Ta3V4 (I4/mmm)

Ta3V4 was derived from Ta3Nb4 (I4/mmm; itself a constructed crystal) by replacing Nb by V.

How was it computed?
Our DFT code relaxed the cell in PBEsol, with our DFT code's soft PAW datasets, plane waves to 420 eV, Gaussian smearing of 0.1 eV. That geometry also served for MVS (VASP). A copy was also relaxed with the hybrid HSE06 (our DFT code) and the machine-learned potential MACE-MPA-0.

Computing times, on virtual CPUs of a shared AMD EPYC server
Method | k-points | One run
PBEsol (our DFT code) | 11×11×11 | 49 s on 1 CPU
MVS (VASP) | 11×11×11 | not given
r2SCAN (our DFT code) | 11×11×11 | 49 s on 1 CPU
HSE06 (our DFT code) | 9×9×9 | 52 s on 12 CPUs
MACE-MPA-0 | n/a | under 1 s on 1 CPU
One run is the wall time to compute the 7-atom cell from scratch, at fixed geometry with those k-points, plus any analysis of its bands, orbitals and charges, which differs between methods.

HSE06 tends to make a metal's bands too wide and its moments too large, so a GGA is often nearer to measurement. MVS is the meta-GGA “made very simple”, a forerunner of SCAN. The density of states is a broadened average over interpolated bands, and can be 20% or more from the value at the Fermi level itself.

Where are the atoms?
{"space_group": "I4/mmm (No. 139)", "abc_angstrom": [3.105, 3.105, 21.801], "angles": [90, 90, 90], "sites": [["V", "4e", 0, 0, 0.2809], ["V", "4e", 0, 0, 0.4273], ["Ta", "2a", 0, 0, 0], ["Ta", "4e", 0, 0, 0.1447]]}

What does the calculation predict?
Property | Method and value
Formation energy (eV/atom) | PBEsol gives 0.028, HSE06 gives 0.017, MACE-MPA-0 gives 0.026
Volume per atom (Å³) | PBEsol gives 15.02, HSE06 gives 15.31, MACE-MPA-0 gives 15.44
Bulk modulus (GPa) | PBEsol gives 200, MACE-MPA-0 gives 174
Density of states at E_F (states/eV per atom) | PBEsol gives 1.61, HSE06 gives 1.16, MVS gives 1.43
Shear modulus (GPa) | PBEsol gives 48, MACE-MPA-0 gives 34
Debye temperature from elasticity (K) | PBEsol gives 276, MACE-MPA-0 gives 234
Highest phonon at Γ (cm⁻¹) | PBEsol gives 240, MACE-MPA-0 gives 214

It has no band gap in PBEsol, and the states at the Fermi level are mainly V d and Ta d. It has none in HSE06 either.

What is known of its stability?
At 0 K, PBEsol finds no imaginary vibration at the zone centre. In PBEsol it is unstable against its elements.